Relaxed crystal structures

Ag2PdO2 (Immm), relaxed in HSEsol:
{"group": "Immm", "cell": {"a": 2.982, "b": 4.47, "c": 9.973}, "sites": [["Ag", "4i", 0, 0, 0.3563], ["Pd", "2a", 0, 0, 0], ["O", "4j", 0.5, 0, 0.135]]}
